Relaxed structures: I41/amd Sn(100) on P6/mmm YB2(10-11)

5 cells of Sn(100) on 6 of YB2(10-11), with [011] along [1-210]; the film is strained by +4.2% and −2.0% in the plane and −0.3% along its normal. The learned potential PET-MAD placed the film on the substrate, for up to three pairs of terminations. DFT then relaxed up to 6 Å on each side of the interface, with the rest of the substrate held and the rest of the film rigid, and the same atoms of each slab alone.

The interface (B72Sn40Y36), relaxed in r2SCAN+rVV10:
148
Lattice="-6.5916 0 0 1.6479 -14.402 0 0 0 38.4" pbc="T T F"
Y -3.295 -13.364 7.663
Y 0.001 -13.364 7.663
B -4.941 -11.233 7.703
B -1.645 -11.233 7.703
Y -4.943 -8.563 7.663
Y -1.647 -8.563 7.663
B -3.293 -6.433 7.703
B 0.002 -6.433 7.703
Y -3.295 -3.763 7.663
Y 0.001 -3.763 7.663
B -4.941 -1.632 7.703
B -1.645 -1.632 7.703
B -3.295 -10.684 8.169
B 0.001 -10.684 8.169
B -4.942 -5.883 8.169
B -1.647 -5.883 8.169
B -3.295 -1.083 8.169
B 0.001 -1.083 8.169
B -4.944 -14.247 9.71
B -1.648 -14.247 9.71
B -3.296 -9.447 9.71
B 0 -9.447 9.71
B -4.944 -4.646 9.71
B -1.648 -4.646 9.71
Y -4.944 -11.607 10.148
Y -1.648 -11.607 10.148
Y -3.296 -6.807 10.148
Y 0 -6.807 10.148
Y -4.944 -2.006 10.148
Y -1.648 -2.006 10.148
B -3.297 -13.708 10.435
B -0.001 -13.708 10.435
B -4.945 -8.908 10.435
B -1.649 -8.908 10.435
B -3.297 -4.107 10.435
B -0.001 -4.107 10.435
B -3.295 -12.582 12.016
B 0.001 -12.582 12.016
B -4.942 -7.781 12.016
B -1.647 -7.781 12.016
B -3.295 -2.981 12.016
B 0.001 -2.981 12.016
Y -3.296 -9.892 12.389
Y 0 -9.892 12.389
Y -4.944 -5.091 12.389
Y -1.648 -5.091 12.389
Y -3.296 -0.29 12.389
Y 0 -0.29 12.389
B -4.944 -12.009 12.771
B -1.648 -12.009 12.771
B -3.296 -7.208 12.771
B 0 -7.208 12.771
B -4.944 -2.408 12.771
B -1.648 -2.408 12.771
B -4.944 -10.878 14.301
B -1.648 -10.878 14.301
B -3.296 -6.077 14.301
B 0 -6.077 14.301
B -4.944 -1.276 14.301
B -1.648 -1.276 14.301
Y -3.296 -12.995 14.684
Y 0 -12.995 14.684
Y -4.944 -8.195 14.684
Y -1.648 -8.195 14.684
Y -3.296 -3.394 14.684
Y 0 -3.394 14.684
B -3.296 -10.312 15.057
B -0.001 -10.311 15.057
B -4.95 -5.516 15.054
B -1.654 -5.515 15.053
B -3.296 -0.707 15.057
B 0 -0.708 15.057
B -4.941 -13.979 16.619
B -1.645 -13.98 16.619
B -3.295 -9.193 16.604
B 0.001 -9.191 16.609
B -4.954 -4.387 16.587
B -1.658 -4.387 16.589
Y -4.941 -11.283 16.939
Y -1.642 -11.282 16.939
Y -4.955 -1.657 16.944
Y -1.656 -1.657 16.943
Y -3.303 -6.473 16.955
Y -0.009 -6.47 16.957
B -4.947 -8.652 17.344
B -1.646 -8.652 17.349
B -3.315 -3.829 17.332
B -0.019 -3.83 17.331
B -3.285 -13.438 17.373
B 0.011 -13.438 17.375
B -3.319 -2.69 18.745
B -0.021 -2.689 18.749
B -3.273 -12.293 18.816
B 0.018 -12.295 18.819
B -4.946 -7.49 18.814
B -1.649 -7.493 18.828
Y -3.292 -9.6 19.326
B -4.908 -11.765 19.387
B -1.609 -11.779 19.394
Y 0.01 -9.61 19.356
B -3.311 -6.943 19.406
B -0.009 -6.945 19.404
Y -4.985 -4.772 19.363
Y -1.694 -4.764 19.373
B -4.963 -2.179 19.371
B -1.673 -2.18 19.367
Y -4.92 -14.4 19.473
Y -3.27 -0.029 19.476
Sn -4.962 -7.706 21.422
Sn -1.716 -7.731 21.465
Sn -1.64 -11.053 21.744
Sn -5.09 -2.225 21.709
Sn -1.577 -2.206 21.698
Sn -4.723 -11.172 21.758
Sn -0.204 -5.174 22.073
Sn -3.521 -4.911 22.094
Sn -2.939 -13.74 22.32
Sn 0.184 -13.626 22.278
Sn -0.868 -10.917 24.739
Sn -4.505 -10.366 24.682
Sn 0.701 -7.596 24.832
Sn -5.476 -2.291 24.83
Sn -2.517 -2.214 24.787
Sn -2.289 -8.213 24.866
Sn -3.683 -5.531 24.885
Sn -0.71 -4.674 24.908
Sn 0.918 -14.234 24.978
Sn -2.949 -13.027 25.07
Sn -2.344 -13.946 27.814
Sn 0.68 -13.447 27.811
Sn -3.992 -11.066 27.814
Sn -0.968 -10.567 27.811
Sn -5.639 -8.185 27.814
Sn -2.616 -7.686 27.811
Sn -0.696 -5.305 27.814
Sn -4.263 -4.806 27.811
Sn -2.344 -2.425 27.814
Sn -5.911 -1.925 27.811
Sn 0.909 -13.857 30.745
Sn -0.739 -10.976 30.745
Sn -2.386 -8.096 30.745
Sn -4.034 -5.215 30.745
Sn -5.682 -2.335 30.745
Sn -2.55 -13.543 30.752
Sn -4.198 -10.663 30.752
Sn 0.746 -7.782 30.752
Sn -0.902 -4.902 30.752
Sn -2.55 -2.021 30.752

The strained slab of I41/amd Sn(100) alone (Sn40), relaxed in r2SCAN+rVV10:
40
Lattice="-6.5916 0 0 1.6479 -14.402 0 0 0 22.4" pbc="T T F"
Sn -2.419 -13.844 6.814
Sn 0.66 -13.484 6.802
Sn -4.032 -11 6.805
Sn -0.918 -10.573 6.803
Sn 0.921 -8.072 6.812
Sn -2.6 -7.74 6.806
Sn -0.783 -5.233 6.809
Sn -4.268 -4.814 6.8
Sn -2.346 -2.34 6.807
Sn -5.853 -1.956 6.807
Sn 0.934 -13.904 9.716
Sn -2.662 -13.417 9.725
Sn -0.7 -11.031 9.714
Sn -4.279 -10.537 9.717
Sn -2.341 -8.144 9.72
Sn 0.649 -7.661 9.724
Sn -4.012 -5.268 9.713
Sn -1.003 -4.774 9.719
Sn -5.628 -2.388 9.719
Sn -2.628 -1.901 9.719
Sn -2.36 -13.914 12.666
Sn 0.664 -13.415 12.664
Sn -4.008 -11.034 12.666
Sn -0.984 -10.535 12.664
Sn -5.656 -8.153 12.666
Sn -2.632 -7.654 12.664
Sn -0.712 -5.273 12.666
Sn -4.28 -4.774 12.664
Sn -2.36 -2.393 12.666
Sn -5.928 -1.893 12.664
Sn 0.893 -13.825 15.598
Sn -2.566 -13.511 15.604
Sn -0.755 -10.944 15.598
Sn -4.214 -10.631 15.604
Sn -2.403 -8.064 15.598
Sn 0.729 -7.75 15.604
Sn -4.051 -5.183 15.598
Sn -0.919 -4.87 15.604
Sn -5.699 -2.303 15.598
Sn -2.567 -1.989 15.604
